Relaxed point defects in HfC2Be2 (P-3m1)

Each is one defect in a periodic cell, named by the atoms that it adds and removes. Nearby atoms may have rearranged, and its site needn't be the most stable one. Unless it was free, the lattice is the bulk crystal's, which may come from another functional.

One interstitial H atom (Be18C18HHf9), relaxed in r2SCAN with the lattice free:
46
Lattice="4.7891 -2.7725 -10.512 4.7891 2.7725 10.512 0 0.0305 15.7599" pbc="T T T"
Be 4.791 -0.941 -1.99
Hf 3.204 -0.028 -0.016
Hf 6.379 -0.028 -0.016
C 4.791 -0.937 1.396
Be 4.791 -0.925 3.256
C 1.606 0.919 3.852
C 4.791 0.901 3.862
C 7.976 0.919 3.852
Hf 3.173 -0.005 5.222
Hf 6.41 -0.005 5.222
C 4.791 -0.922 6.67
H 4.791 -1.936 7.146
Be 1.593 0.91 7.238
Be 7.99 0.91 7.238
Be 4.791 0.922 7.268
Be 3.174 1.827 8.52
Be 6.408 1.827 8.52
Be 4.791 -0.857 8.589
C 1.593 0.917 9.104
C 4.791 0.922 9.114
C 7.99 0.917 9.104
Hf 4.791 2.732 10.44
Hf 3.186 0.004 10.528
Hf 6.397 0.004 10.528
C 4.791 -0.908 11.903
C 3.184 1.848 11.908
C 6.399 1.848 11.908
Be 1.588 0.924 12.49
Be 4.791 0.926 12.488
Be 7.995 0.924 12.49
Be 3.202 1.83 13.775
Be 6.38 1.83 13.775
C 4.791 0.932 14.347
C 1.599 0.927 14.351
C 7.984 0.927 14.351
Hf 4.791 2.763 15.767
C 3.212 1.847 17.167
C 6.371 1.847 17.167
Be 4.791 0.923 17.739
Be 1.761 0.905 17.765
Be 7.821 0.905 17.765
Be 3.217 1.88 19.047
Be 6.366 1.88 19.047
Hf 4.791 2.765 21.029
C 3.198 1.844 22.422
C 6.384 1.844 22.422
